Relaxed point defects in InAlS2 (C2/c)

Each is one defect in a periodic cell, named by the atoms that it adds and removes. Nearby atoms may have rearranged, and its site needn't be the most stable one. Unless it was free, the lattice is the bulk crystal's, which may come from another functional.

Al in place of one S atom (Al17In16S31, charge -2, atomic moments summing to 0.4 μB), loosely relaxed in r2SCAN:
64
Lattice="0 -10.2511 0 -10.2726 0 -0.3724 2.0443 0 -15.3842" pbc="T T T"
S -6.04 -9.191 -14.466
S -3.574 -1.739 -14.451
S 1.535 -6.851 -14.268
S -0.835 -4.095 -14.248
In -4.045 -7.008 -14.021
In -5.679 -3.91 -13.877
In 1.27 -1.998 -13.668
In -0.783 -9.172 -13.621
Al -7.494 -8.013 -13.196
Al -4.848 -0.356 -13.184
Al -2.291 -2.918 -12.99
Al 0.326 -5.524 -12.939
S -6.202 -1.69 -11.99
S -3.53 -9.298 -11.929
S -6.18 -6.766 -11.843
S -3.616 -4.283 -11.798
S -1.085 -6.749 -11.674
S -0.979 -1.664 -11.682
S 1.51 -4.185 -11.556
S 1.487 -9.36 -11.549
Al -4.84 -2.857 -10.591
Al -7.506 -5.456 -10.495
Al -2.43 -0.441 -10.524
Al 0.157 -8.022 -10.238
In -6.978 -8.637 -9.689
In -3.835 -7.559 -9.486
In -0.579 -4.727 -9.541
In -7.985 -1.558 -9.481
S -6.311 -3.942 -9.304
S -1.426 -9.226 -9.17
S -3.756 -1.563 -9.179
Al -8.856 -6.809 -8.72
S -4.308 -8.752 -6.557
In -0.074 -8.667 -6.566
In -7.523 -5.603 -6.575
S -6.934 -1.045 -6.617
S -1.863 -6.131 -6.462
S 0.731 -3.471 -6.428
In -2.507 -1.171 -6.154
In -5.067 -3.747 -6.131
Al -8.416 -2.154 -5.351
Al -5.772 -9.89 -5.289
Al -3.237 -7.354 -5.162
Al -0.647 -4.751 -5.147
S -9.507 -6.032 -4.324
S -7.158 -8.56 -4.171
S -9.726 -0.808 -4.138
S -4.54 -5.971 -3.968
S -2.017 -3.492 -3.904
S -7.081 -3.264 -3.884
S -4.523 -0.897 -3.885
S -1.935 -8.454 -3.675
Al -5.899 -7.325 -2.8
Al -8.462 -4.701 -2.832
Al -0.736 -2.215 -2.582
Al -3.332 -9.804 -2.549
In -9.44 -8.279 -2.256
In -7.673 -1.091 -2.025
In -2.559 -6.258 -1.819
In -4.22 -3.139 -1.789
S -7.321 -6.129 -1.522
S -9.765 -3.422 -1.519
S -4.653 -8.476 -1.289
S -2.166 -1.02 -1.279

Al in place of one In atom (Al17In15S32, charge +2), relaxed in r2SCAN:
64
Lattice="0 -10.2511 0 -10.2726 0 -0.3724 2.0443 0 -15.3842" pbc="T T T"
S -5.982 -9.192 -14.531
In -3.885 -7.009 -14.389
S 1.275 -6.849 -14.385
S -3.465 -1.373 -14.229
In -1.041 -9.446 -14.129
S -0.966 -4.036 -14.131
In -5.315 -3.755 -14.063
In 1.314 -2.221 -13.78
Al -7.581 -7.983 -13.537
Al -5.022 -0.307 -12.994
Al 0.113 -5.598 -12.872
Al -2.286 -2.727 -12.839
S -6.274 -6.573 -12.207
S -6.265 -1.908 -12.043
S -8.353 -9.48 -11.928
S -3.519 -4.21 -11.68
S -1.038 -7.072 -11.62
S -1.21 -1.309 -11.461
S 1.218 -4.244 -11.439
S -4.428 -9.21 -11.182
Al -6.635 -8.371 -10.859
Al -7.564 -5.434 -10.697
Al -4.956 -2.93 -10.505
Al 0.337 -8.278 -10.349
Al -2.671 -0.216 -10.119
In -1.497 -3.605 -9.492
S -8.153 -7.323 -9.438
In -2.923 -6.724 -9.267
S -6.398 -4.175 -9.278
In -8.486 -2.069 -9.331
S -1.209 -9.173 -8.943
S -3.808 -1.747 -8.95
S -4.605 -8.508 -6.742
S -7.002 -1.086 -6.7
S -1.815 -6.177 -6.461
S 0.564 -3.429 -6.432
In -6.746 -6.36 -6.153
In -4.975 -3.242 -6.221
In -1.707 -1.173 -5.87
In 0.269 -8.324 -5.845
Al -5.81 -9.887 -5.427
Al -8.446 -2.231 -5.385
Al -3.329 -7.371 -5.275
Al -0.698 -4.752 -5.117
S -7.208 -8.6 -4.198
S -9.743 -0.851 -4.152
S -4.583 -0.966 -4.082
S -4.627 -5.987 -4.041
S -7.15 -3.455 -3.999
S -2.014 -8.563 -3.871
S -2.074 -3.427 -3.915
S 0.474 -6.067 -3.717
Al -5.908 -7.378 -2.82
Al -8.535 -4.748 -2.78
Al -3.382 -9.911 -2.702
Al -0.763 -2.216 -2.522
In -9.465 -8.41 -2.133
In -7.476 -1.187 -2.081
In -2.353 -6.198 -1.928
In -4.355 -3.193 -1.926
S -7.363 -6.237 -1.517
S -9.767 -3.393 -1.458
S -4.665 -8.598 -1.384
S -2.259 -1.024 -1.3

In in place of one S atom (Al16In17S31, charge +1), relaxed in r2SCAN:
64
Lattice="0 -10.2511 0 -10.2726 0 -0.3724 2.0443 0 -15.3842" pbc="T T T"
S -6.012 -9.269 -14.482
S -3.61 -1.702 -14.435
S 1.469 -6.888 -14.316
S -0.94 -4.051 -14.293
In -3.897 -7.175 -13.983
In -6.07 -4.172 -13.81
In 1.085 -1.888 -13.83
In -0.671 -9.047 -13.633
Al -7.491 -8.063 -13.274
Al -4.873 -0.422 -13.13
Al 0.239 -5.488 -13.016
Al -2.406 -2.911 -12.997
S -6.212 -6.853 -11.867
S -1.089 -6.795 -11.763
S -6.276 -1.633 -11.821
S -3.75 -9.335 -11.661
S -3.682 -4.298 -11.745
S 1.553 -4.227 -11.706
S 1.531 -9.384 -11.567
S -1.092 -1.704 -11.584
Al -7.804 -5.759 -10.641
Al -5.032 -2.988 -10.496
Al 0.443 -7.766 -10.354
Al -2.392 -0.333 -10.354
In -6.328 -9.354 -10.26
In -8.648 -2.233 -9.777
In -1.575 -3.896 -9.708
In -3.154 -6.975 -9.48
S -6.547 -4.259 -9.331
S -1.125 -9.078 -9.14
S -3.688 -1.763 -9.102
In -7.403 -8.168 -7.57
S -4.53 -8.585 -6.688
S -6.95 -0.961 -6.669
S -1.822 -6.158 -6.507
S 0.602 -3.387 -6.473
In -4.778 -2.973 -6.414
In -0.229 -8.629 -6.229
In -6.966 -5.523 -5.901
In -1.665 -1.344 -5.912
Al -8.45 -2.131 -5.42
Al -5.747 -9.865 -5.276
Al -3.376 -7.264 -5.27
Al -0.627 -4.767 -5.166
S -9.519 -6.024 -4.29
S -7.187 -8.574 -4.145
S -4.659 -5.894 -4.026
S -2.012 -3.465 -3.952
S -7.143 -3.333 -4.01
S -4.529 -0.948 -3.972
S -2.035 -8.437 -3.86
S 0.487 -0.787 -3.84
Al -5.915 -7.31 -2.79
Al -8.511 -4.674 -2.788
Al -3.345 -9.824 -2.653
Al -0.745 -2.196 -2.572
In -9.459 -8.204 -2.089
In -7.56 -1.043 -1.984
In -2.558 -6.246 -1.853
In -4.287 -3.108 -1.705
S -7.342 -6.112 -1.501
S -9.769 -3.357 -1.482
S -4.597 -8.457 -1.36
S -2.184 -0.983 -1.323

In in place of one S atom (Al16In17S31, charge +3), loosely relaxed in r2SCAN:
64
Lattice="0 -10.2511 0 -10.2726 0 -0.3724 2.0443 0 -15.3842" pbc="T T T"
S -5.962 -9.229 -14.526
In 1.063 -2.242 -14.471
S -3.439 -1.588 -14.392
S 1.429 -6.924 -14.206
S -0.838 -4.079 -14.214
In -4.036 -6.891 -14.082
In -5.699 -3.816 -13.897
In -1.234 -9.044 -13.842
Al -7.351 -7.953 -13.341
Al -4.771 -0.305 -13.122
Al -2.24 -2.801 -12.943
Al 0.336 -5.502 -12.834
In 1.482 -0.287 -12.309
S -6.24 -1.588 -11.966
S -8.72 -4.179 -11.906
S -6.147 -6.892 -11.836
S -3.596 -9.226 -11.743
S -1.107 -6.789 -11.661
S -3.582 -4.148 -11.718
S -0.94 -1.598 -11.479
Al -7.501 -5.535 -10.629
Al -4.963 -2.838 -10.514
Al -2.411 -0.283 -10.36
Al -0.048 -7.724 -9.999
In -6.008 -9.425 -9.663
In -1.474 -3.832 -9.541
S -8.61 -6.983 -9.279
S -6.335 -4.125 -9.265
In -8.447 -2.149 -9.255
In -3.414 -6.929 -9.182
S -3.773 -1.562 -9.095
S -1.291 -9.184 -8.928
S -4.618 -8.526 -6.675
S -6.979 -1.084 -6.678
S -1.847 -6.21 -6.506
S 0.587 -3.436 -6.49
In -4.944 -3.23 -6.239
In -6.834 -6.298 -6.07
In 0.314 -8.289 -5.957
In -1.745 -1.109 -5.91
Al -5.838 -9.889 -5.355
Al -8.461 -2.24 -5.405
Al -3.315 -7.374 -5.234
Al -0.708 -4.76 -5.194
S -9.758 -0.834 -4.218
S -7.215 -8.592 -4.122
S -4.616 -6.004 -3.985
S -7.173 -3.455 -3.998
S -2.093 -3.435 -4.011
S -4.622 -0.964 -3.995
S -2.023 -8.612 -3.855
S 0.478 -6.055 -3.773
Al -8.547 -4.764 -2.791
Al -5.914 -7.367 -2.732
Al -3.417 -9.89 -2.632
Al -0.774 -2.224 -2.646
In -9.533 -8.359 -2.091
In -7.386 -1.034 -2.131
In -4.425 -3.357 -2.046
In -2.318 -6.301 -1.922
S -7.391 -6.188 -1.481
S -9.855 -3.387 -1.489
S -4.659 -8.582 -1.295
S -2.218 -1.085 -1.327

In in place of one S atom (Al16In17S31, charge -1), loosely relaxed in r2SCAN:
64
Lattice="0 -10.2511 0 -10.2726 0 -0.3724 2.0443 0 -15.3842" pbc="T T T"
S -3.902 -1.82 -14.573
S -0.969 -4.094 -14.461
S -6.089 -9.253 -14.423
S 1.679 -6.594 -14.26
In -3.875 -7.319 -13.85
In -5.918 -4.284 -13.89
In 1.212 -2.196 -13.757
In -0.745 -8.843 -13.683
Al -7.483 -7.94 -13.214
Al -2.393 -2.827 -13.238
Al -5.02 -0.513 -13.111
Al 0.414 -5.19 -12.972
S -1.142 -1.288 -12.203
S -3.477 -4.282 -11.903
S 1.42 -9.353 -11.764
S -6.226 -6.715 -11.815
S -6.259 -1.974 -11.824
S -3.88 -9.4 -11.725
S -0.856 -6.586 -11.656
In 1.133 -3.679 -10.741
Al -2.36 -0.364 -10.557
Al -4.751 -3.057 -10.503
Al 0.321 -7.988 -10.336
Al -7.418 -5.474 -10.256
In -8.085 -0.922 -9.934
In -5.946 -8.798 -9.653
In -1.599 -4.434 -9.737
In -3.725 -6.641 -9.305
S -1.159 -9.255 -9.216
S -3.397 -1.836 -9.204
S -8.588 -7.106 -9.128
S -5.717 -4.508 -9.053
S -6.995 -1.052 -6.677
S -4.578 -8.572 -6.581
S -1.897 -6.185 -6.455
S 0.499 -3.414 -6.485
In 0.002 -8.458 -6.417
In -4.844 -3.066 -6.231
In -6.919 -6.285 -6.019
In -1.61 -1.306 -5.937
Al -8.474 -2.246 -5.442
Al -5.866 -9.894 -5.308
Al -3.331 -7.368 -5.168
Al -0.688 -4.78 -5.145
S -9.706 -6.094 -4.208
S -7.256 -8.566 -4.14
S -7.153 -3.451 -4.067
S -4.636 -5.973 -3.972
S -4.655 -0.954 -3.957
S -2.066 -3.476 -3.919
S -2.013 -8.582 -3.811
S 0.492 -0.861 -3.847
Al -8.525 -4.758 -2.85
Al -5.941 -7.358 -2.76
Al -3.408 -9.892 -2.64
Al -0.772 -2.217 -2.561
In -7.54 -1.153 -2.068
In -9.503 -8.233 -1.992
In -2.459 -6.389 -1.831
In -4.299 -3.178 -1.761
S -7.379 -6.161 -1.495
S -9.748 -3.4 -1.533
S -4.676 -8.547 -1.344
S -2.241 -1.039 -1.299

In in place of one S atom (Al16In17S31, charge -3), relaxed in r2SCAN:
64
Lattice="0 -10.2511 0 -10.2726 0 -0.3724 2.0443 0 -15.3842" pbc="T T T"
S -6.029 -9.224 -14.496
S -3.525 -1.747 -14.484
S 1.537 -6.933 -14.285
S -0.818 -4.111 -14.278
In -4.041 -7.019 -14.086
In -5.773 -4.014 -13.865
In -0.719 -9.107 -13.654
In 1.223 -1.892 -13.622
Al -7.46 -8.063 -13.184
Al -4.82 -0.384 -13.228
Al 0.345 -5.546 -12.983
Al -2.277 -2.944 -13.018
S -8.587 -4.243 -12.118
S -6.182 -1.743 -12.073
S -3.553 -9.318 -11.942
S -6.105 -6.817 -11.892
S -1.068 -6.803 -11.764
S -3.619 -4.287 -11.824
S -0.985 -1.694 -11.695
S 1.48 -9.412 -11.595
Al -7.422 -5.503 -10.584
Al -4.832 -2.846 -10.614
Al -2.427 -0.426 -10.545
Al 0.178 -8.034 -10.304
In -3.509 -7.018 -9.896
In -8.135 -1.722 -9.634
In -7.074 -9.221 -9.39
S -6.283 -3.967 -9.35
S -1.416 -9.202 -9.224
In 0 -4.05 -9.247
S -3.713 -1.592 -9.195
In -8.719 -6.897 -8.735
In -0.18 -8.678 -6.622
S -6.952 -1.084 -6.552
S -4.339 -8.79 -6.543
In -7.455 -5.56 -6.543
S -1.898 -6.143 -6.413
S 0.713 -3.502 -6.271
In -2.525 -1.028 -6.213
In -5.044 -3.628 -6.119
Al -5.787 -9.919 -5.241
Al -8.416 -2.16 -5.249
Al -3.274 -7.384 -5.142
Al -0.682 -4.811 -5.054
S -9.534 -6.079 -4.236
S -7.186 -8.591 -4.14
S -9.754 -0.823 -4.069
S -4.573 -5.999 -3.941
S -2.045 -3.532 -3.834
S -7.09 -3.294 -3.796
S -4.553 -0.931 -3.836
S -1.974 -8.477 -3.639
Al -5.923 -7.36 -2.778
Al -8.491 -4.729 -2.773
Al -3.359 -9.838 -2.516
Al -0.765 -2.243 -2.535
In -9.472 -8.322 -2.218
In -7.693 -1.135 -1.941
In -2.589 -6.286 -1.798
In -4.231 -3.172 -1.719
S -7.34 -6.173 -1.488
S -9.788 -3.443 -1.463
S -4.68 -8.506 -1.264
S -2.192 -1.043 -1.24

In in place of one S atom (Al16In17S31, charge +2, atomic moments summing to 0.6 μB), loosely relaxed in r2SCAN:
64
Lattice="0 -10.2511 0 -10.2726 0 -0.3724 2.0443 0 -15.3842" pbc="T T T"
S -6.02 -9.268 -14.463
S -3.634 -1.758 -14.426
S 1.471 -6.89 -14.269
S -0.914 -4.071 -14.25
In -3.949 -7.165 -14.092
In -5.943 -4.039 -13.848
In 1.097 -1.92 -13.844
In -0.664 -9.022 -13.657
Al -7.489 -8.057 -13.238
Al -4.852 -0.424 -13.131
Al 0.264 -5.491 -12.951
Al -2.383 -2.916 -12.97
S -8.727 -4.23 -11.981
S -8.691 -9.411 -11.876
S -6.181 -6.894 -11.806
S -6.258 -1.612 -11.792
S -3.731 -9.327 -11.672
S -1.062 -6.805 -11.692
S -3.681 -4.284 -11.718
S -1.083 -1.68 -11.579
Al -7.661 -5.673 -10.617
Al -5.007 -2.961 -10.455
In -6.226 -9.408 -10.321
Al 0.377 -7.9 -10.323
Al -2.391 -0.329 -10.337
In -1.571 -3.833 -9.656
In -8.669 -2.221 -9.68
In -3.16 -6.914 -9.475
S -6.492 -4.229 -9.25
S -1.147 -9.11 -9.07
S -3.681 -1.727 -9.068
In -7.364 -8.069 -7.888
S -4.618 -8.571 -6.745
S -7.007 -0.945 -6.71
S -1.833 -6.175 -6.528
S 0.578 -3.41 -6.502
In -4.784 -2.982 -6.332
In -0.097 -8.469 -6.11
In -1.603 -1.279 -5.937
In -7.117 -5.764 -5.798
Al -8.457 -2.161 -5.46
Al -5.825 -9.845 -5.32
Al -3.417 -7.285 -5.326
Al -0.672 -4.755 -5.187
S -9.611 -6.037 -4.265
S -7.215 -8.543 -4.126
S -4.691 -5.903 -4.085
S -7.155 -3.424 -4.096
S -2.043 -3.434 -3.991
S -4.611 -0.929 -3.995
S -2.069 -8.475 -3.935
S 0.508 -0.808 -3.849
Al -5.907 -7.304 -2.785
Al -8.533 -4.684 -2.796
Al -3.37 -9.843 -2.683
Al -0.757 -2.197 -2.591
In -9.465 -8.236 -2.045
In -7.512 -1.064 -2.046
In -2.503 -6.243 -1.894
In -4.282 -3.124 -1.737
S -7.345 -6.107 -1.505
S -9.783 -3.363 -1.501
S -4.57 -8.44 -1.367
S -2.211 -0.996 -1.345

In in place of one S atom (Al16In17S31, charge -2, atomic moments summing to 0.4 μB), loosely relaxed in r2SCAN:
64
Lattice="0 -10.2511 0 -10.2726 0 -0.3724 2.0443 0 -15.3842" pbc="T T T"
S -6.018 -9.216 -14.46
S -3.542 -1.758 -14.431
S 1.549 -6.903 -14.235
S -0.831 -4.133 -14.244
In -4.11 -7 -14.109
In -5.703 -3.922 -13.877
In 1.218 -1.93 -13.713
In -0.806 -9.077 -13.645
Al -7.477 -8.073 -13.163
Al -4.81 -0.365 -13.177
Al -2.285 -2.967 -12.982
Al 0.35 -5.539 -12.937
S -8.617 -4.192 -12.058
S -6.173 -1.715 -12.009
S -3.515 -9.311 -11.903
S -6.173 -6.888 -11.752
S -3.623 -4.317 -11.788
S -0.984 -1.722 -11.653
S 1.481 -9.476 -11.606
S -1.011 -6.759 -11.616
Al -4.82 -2.861 -10.587
Al -7.479 -5.461 -10.533
Al -2.417 -0.439 -10.5
Al 0.219 -8.125 -10.267
In -3.474 -7.104 -9.795
In -7.007 -9.1 -9.603
In -0.267 -4.037 -9.493
In -8.063 -1.754 -9.548
S -6.287 -3.962 -9.308
S -1.381 -9.248 -9.162
S -3.699 -1.62 -9.159
In -8.75 -6.878 -8.63
S -4.35 -8.75 -6.601
S -6.967 -1.064 -6.615
In -0.136 -8.801 -6.509
S -1.865 -6.149 -6.48
In -7.468 -5.617 -6.457
S 0.727 -3.514 -6.349
In -2.545 -1.147 -6.167
In -5.048 -3.695 -6.112
Al -5.792 -9.887 -5.31
Al -8.417 -2.165 -5.308
Al -3.261 -7.373 -5.198
Al -0.681 -4.797 -5.115
S -9.518 -6.037 -4.271
S -7.182 -8.564 -4.174
S -9.734 -0.829 -4.092
S -4.549 -5.987 -3.968
S -2.019 -3.513 -3.86
S -4.561 -0.904 -3.89
S -7.092 -3.283 -3.839
S -1.972 -8.476 -3.688
Al -5.914 -7.341 -2.803
Al -8.479 -4.705 -2.775
Al -3.359 -9.824 -2.551
Al -0.757 -2.222 -2.534
In -9.484 -8.305 -2.273
In -7.662 -1.102 -1.987
In -2.571 -6.28 -1.827
In -4.245 -3.147 -1.78
S -7.322 -6.154 -1.5
S -9.786 -3.431 -1.468
S -4.683 -8.501 -1.289
S -2.203 -1.023 -1.253
